Relaxed structures: P21/c MoO2(010) on I4/mcm Hf2Ge(112)

2 cells of MoO2(010) on 1 of Hf2Ge(112), with [100] along [11-1]; the film is strained by −3.1% and −4.9% in the plane and +4.7% along its normal. The learned potential PET-MAD placed the film on the substrate, for up to three pairs of terminations. DFT then relaxed up to 6 Å on each side of the interface, with the rest of the substrate held and the rest of the film rigid, and the same atoms of each slab alone.

The interface (12 Ge, 24 Hf, 20 Mo and 40 O atoms), relaxed in r2SCAN+rVV10:
96
Lattice="5.3415 0 0 0 9.2995 0 0 0 40.32" pbc="T T F"
Hf 3.029 6.974 7.167
Ge 1.741 0.001 7.497
Ge 1.739 4.645 7.503
Hf 4.384 0.745 7.737
Hf 4.385 3.894 7.738
Hf 0.289 6.976 8.479
Hf 1.881 2.324 9.04
Hf 3.159 5.528 9.938
Hf 3.16 8.42 9.936
Ge 0.514 0.02 9.951
Ge 0.513 4.629 9.951
Hf 4.403 2.325 10.585
Hf 0.593 6.976 11.558
Ge 4.529 0 12.223
Hf 1.858 0.882 12.223
Hf 1.858 3.767 12.223
Ge 4.529 4.65 12.223
Hf 3.114 6.975 12.933
Hf 4.65 2.325 13.802
Ge 3.235 0 14.512
Ge 3.235 4.65 14.512
Hf 0.564 5.532 14.512
Hf 0.564 8.417 14.512
Hf 1.819 2.314 15.229
Hf 3.344 6.954 16.095
Hf 4.55 3.796 16.678
Ge 1.936 0.015 16.824
Hf 4.621 0.865 16.85
Ge 1.874 4.579 16.832
Hf 0.561 6.948 17.473
Hf 2.089 2.272 18.508
Hf 3.343 8.347 18.985
Ge 5.114 3.749 19.197
Hf 2.861 5.366 19.244
Ge 0.708 9.211 19.158
O 4.062 6.753 20.256
O 2.643 2.303 20.518
O 1.436 5.423 20.611
O 4.042 9.23 20.75
Hf 4.553 1.837 21.113
Mo 2.099 0.369 21.334
Mo 1.217 3.447 21.502
Mo 4.962 5.238 21.532
Mo 3.458 7.684 21.894
O 0.705 1.391 22.45
O 4.752 3.544 22.504
O 3.278 5.872 22.601
O 1.732 8.151 22.595
O 3.371 1.317 22.865
O 0.488 5.896 23.222
O 2.084 3.67 23.285
O 4.59 8.324 23.269
Mo 4.9 0.846 24.167
Mo 3.621 2.865 24.219
Mo 2.184 5.476 24.195
Mo 0.886 7.499 24.273
O 1.149 0.037 25.138
O 3.848 4.65 25.129
O 5.275 2.462 25.231
O 2.569 7.118 25.234
O 3.906 0.139 25.664
O 1.263 4.79 25.73
O 2.519 2.34 25.76
O 5.174 6.994 25.835
Mo 2.256 0.537 26.701
Mo 4.927 5.187 26.701
Mo 0.901 3.15 26.763
Mo 3.572 7.799 26.763
O 0.669 1.352 27.714
O 3.34 6.002 27.714
O 4.601 3.573 27.795
O 1.93 8.223 27.795
O 3.257 1.228 28.25
O 0.586 5.877 28.25
O 1.993 3.671 28.36
O 4.663 8.321 28.36
Mo 4.912 0.822 29.219
Mo 2.241 5.472 29.219
Mo 3.622 2.873 29.277
Mo 0.952 7.523 29.277
O 1.191 0.027 30.278
O 5.268 2.462 30.336
O 3.862 4.677 30.278
O 2.597 7.111 30.336
O 3.999 0.178 30.924
O 1.329 4.828 30.924
O 2.605 2.405 30.983
O 5.276 7.055 30.983
Mo 2.238 0.602 31.717
Mo 4.909 5.252 31.717
Mo 0.891 3.096 31.778
Mo 3.562 7.746 31.778
O 1.138 1.583 32.927
O 3.809 6.232 32.927
O 0.041 4.089 33.154
O 2.712 8.739 33.154

The strained slab of P21/c MoO2(010) alone (20 Mo and 40 O atoms), relaxed in r2SCAN+rVV10:
60
Lattice="5.3415 0 0 0 9.2995 0 0 0 25.92" pbc="T T F"
O 1.851 2.057 6.694
O 0.5 4.324 6.682
O 4.513 6.701 6.69
O 3.167 8.974 6.681
Mo 2.12 0.643 7.966
Mo 0.855 3.017 8.034
Mo 4.789 5.293 7.966
Mo 3.525 7.665 8.033
O 0.333 1.211 8.602
O 3.003 5.86 8.605
O 4.386 3.473 8.664
O 1.716 8.122 8.664
O 3.081 1.201 9.43
O 0.41 5.851 9.43
O 1.879 3.619 9.486
O 4.55 8.269 9.484
Mo 4.801 0.827 10.419
Mo 2.13 5.477 10.42
Mo 3.548 2.868 10.461
Mo 0.877 7.518 10.461
O 1.118 0.036 11.31
O 3.789 4.686 11.31
O 5.221 2.483 11.416
O 2.55 7.133 11.416
O 3.875 0.147 11.937
O 1.204 4.797 11.937
O 2.461 2.35 12.007
O 5.132 7 12.007
Mo 2.203 0.542 12.923
Mo 4.874 5.192 12.923
Mo 0.848 3.154 12.986
Mo 3.519 7.804 12.986
O 0.616 1.356 13.937
O 3.287 6.006 13.937
O 4.548 3.578 14.017
O 1.877 8.227 14.017
O 3.204 1.232 14.472
O 0.533 5.882 14.472
O 1.94 3.676 14.583
O 4.611 8.326 14.583
Mo 4.859 0.827 15.441
Mo 2.188 5.476 15.441
Mo 3.57 2.878 15.5
Mo 0.899 7.528 15.5
O 1.138 0.032 16.5
O 3.809 4.681 16.5
O 5.215 2.466 16.558
O 2.545 7.116 16.558
O 3.947 0.183 17.146
O 1.276 4.832 17.146
O 2.552 2.41 17.205
O 5.223 7.06 17.205
Mo 2.185 0.607 17.939
Mo 4.856 5.256 17.939
Mo 0.839 3.1 18.001
Mo 3.509 7.75 18.001
O 1.085 1.587 19.149
O 3.756 6.237 19.149
O 5.33 4.093 19.376
O 2.659 8.743 19.376

The interface (12 Ge, 24 Hf, 20 Mo and 40 O atoms), relaxed in r2SCAN+rVV10:
96
Lattice="5.3415 0 0 0 9.2995 0 0 0 40.32" pbc="T T F"
Ge 1.683 4.661 7.305
Ge 1.678 9.289 7.299
Hf 4.333 0.827 7.497
Hf 4.338 3.811 7.501
Hf 0.459 6.978 8.14
Hf 1.876 2.325 8.808
Ge 0.504 0.018 9.65
Ge 0.504 4.631 9.649
Hf 3.154 5.522 9.675
Hf 3.156 8.423 9.67
Hf 4.398 2.326 10.33
Hf 0.606 6.976 11.22
Ge 4.523 0.005 11.948
Ge 4.525 4.645 11.95
Hf 1.847 0.883 11.961
Hf 1.85 3.762 11.956
Hf 3.114 6.975 12.65
Hf 4.65 2.325 13.519
Ge 3.235 0 14.229
Ge 3.235 4.65 14.229
Hf 0.564 5.532 14.229
Hf 0.564 8.417 14.229
Hf 1.812 2.316 14.941
Hf 3.348 6.987 15.798
Ge 1.901 4.588 16.441
Hf 4.654 0.905 16.541
Hf 4.589 3.781 16.52
Ge 1.978 0.044 16.551
Hf 0.555 6.96 17.172
Hf 1.896 2.346 18.277
Hf 3.019 5.474 18.661
Hf 3.467 8.663 18.851
Ge 0.837 9.014 18.874
Ge 0.225 4.902 18.97
Hf 4.527 2.387 19.547
O 3.596 7.056 20.212
O 1.05 2.482 20.369
O 4.359 0.547 20.526
O 2.25 4.997 20.549
Hf 1.639 6.894 21.067
Mo 4.131 5.164 21.24
Mo 1.083 0.65 21.337
Mo 2.641 3.228 21.39
Mo 4.795 8.164 21.54
O 2.729 1.436 22.368
O 4.298 3.607 22.438
O 0.113 6.18 22.372
O 1.292 8.349 22.541
O 2.778 6.14 22.758
O 0.169 1.337 23.016
O 1.453 3.794 23.119
O 4.016 8.428 23.285
Mo 3.814 0.999 24.002
Mo 5.177 2.989 24.049
Mo 1.193 5.573 24.008
Mo 2.43 7.626 24.129
O 2.202 0.139 24.992
O 4.916 4.804 24.973
O 3.485 2.613 25.067
O 0.775 7.203 25.095
O 2.155 4.91 25.534
O 4.785 0.286 25.57
O 0.889 2.474 25.66
O 3.531 7.121 25.654
Mo 1.132 0.666 26.54
Mo 3.803 5.316 26.54
Mo 2.487 3.278 26.603
Mo 5.158 7.928 26.603
O 2.719 1.48 27.554
O 4.128 3.702 27.635
O 0.048 6.13 27.554
O 1.458 8.352 27.635
O 0.131 1.356 28.09
O 2.802 6.006 28.09
O 1.395 3.8 28.2
O 4.066 8.45 28.2
Mo 3.817 0.951 29.059
Mo 5.107 3.002 29.117
Mo 1.147 5.6 29.059
Mo 2.436 7.652 29.117
O 2.197 0.156 30.118
O 4.867 4.805 30.118
O 3.461 2.591 30.176
O 0.79 7.24 30.176
O 4.73 0.307 30.764
O 0.783 2.534 30.823
O 2.059 4.956 30.764
O 3.454 7.184 30.823
Mo 1.15 0.731 31.557
Mo 2.497 3.225 31.618
Mo 3.82 5.38 31.557
Mo 5.167 7.874 31.618
O 2.25 1.712 32.767
O 4.921 6.361 32.767
O 3.347 4.218 32.994
O 0.676 8.867 32.994

The interface (12 Ge, 24 Hf, 20 Mo and 40 O atoms), relaxed in r2SCAN+rVV10:
96
Lattice="5.3415 0 0 0 9.2995 0 0 0 40.32" pbc="T T F"
Hf 1.75 2.329 6.976
Hf 3.15 6.972 7.851
Ge 1.734 4.705 8.139
Ge 1.735 9.243 8.131
Hf 4.386 0.867 8.424
Hf 4.386 3.781 8.419
Hf 0.353 6.977 9.181
Hf 1.9 2.326 9.877
Hf 3.148 5.529 10.618
Hf 3.15 8.419 10.616
Ge 0.494 0.019 10.655
Ge 0.493 4.631 10.653
Hf 4.401 2.326 11.357
Hf 0.594 6.975 12.259
Ge 4.529 0 12.929
Hf 1.858 0.882 12.929
Hf 1.858 3.767 12.929
Ge 4.529 4.65 12.929
Hf 3.114 6.975 13.639
Hf 4.65 2.325 14.508
Ge 3.2 4.694 15.219
Hf 0.534 5.536 15.229
Hf 0.576 8.413 15.206
Ge 3.215 9.267 15.23
Hf 1.824 2.313 15.922
Hf 3.413 6.996 16.912
Hf 4.651 0.84 17.378
Hf 4.544 3.772 17.412
Ge 1.866 4.635 17.487
Ge 1.941 9.289 17.594
Hf 0.605 7.093 18.593
Hf 2.044 2.283 19.2
Ge 0.306 4.569 19.747
Ge 4.796 1.931 19.757
Hf 2.977 5.351 19.873
Hf 3.64 8.739 19.908
O 0.038 7.899 20.565
O 1.977 0.688 20.661
O 2.658 3.485 20.907
O 3.89 5.777 21.505
Mo 1.697 8.253 21.794
Mo 3.244 1.7 21.912
Mo 4.478 3.761 21.948
Mo 0.435 6.252 21.911
O 3.455 9.098 22.621
O 4.857 2.085 22.908
O 0.758 4.52 22.883
O 2.053 6.724 22.954
O 0.815 9.118 23.289
O 2.076 2.177 23.46
O 3.531 4.373 23.508
O 4.773 6.857 23.55
Mo 1.841 3.987 24.427
Mo 4.526 8.652 24.367
Mo 0.5 1.372 24.46
Mo 3.128 6.053 24.462
O 2.91 7.861 25.349
O 4.158 0.986 25.444
O 0.234 3.183 25.375
O 1.485 5.624 25.482
O 0.15 7.973 25.923
O 1.575 0.866 26.022
O 2.809 3.31 25.955
O 4.232 5.523 26.035
Mo 4.487 3.712 26.924
Mo 1.816 8.362 26.924
Mo 3.171 1.675 26.987
Mo 0.5 6.324 26.987
O 0.732 4.527 27.938
O 3.403 9.176 27.938
O 4.813 2.098 28.019
O 2.142 6.748 28.019
O 3.486 4.402 28.474
O 0.815 9.052 28.474
O 2.079 2.196 28.584
O 4.75 6.846 28.584
Mo 1.831 3.997 29.443
Mo 4.502 8.646 29.443
Mo 0.45 1.398 29.501
Mo 3.121 6.048 29.501
O 0.21 3.202 30.502
O 2.881 7.851 30.502
O 4.146 0.987 30.56
O 1.475 5.636 30.56
O 2.743 3.353 31.148
O 0.073 8.002 31.148
O 1.467 0.93 31.207
O 4.138 5.58 31.207
Mo 4.505 3.777 31.941
Mo 1.834 8.427 31.941
Mo 3.181 1.621 32.002
Mo 0.51 6.271 32.002
O 2.934 0.108 33.151
O 0.263 4.758 33.151
O 4.031 2.614 33.378
O 1.361 7.263 33.378
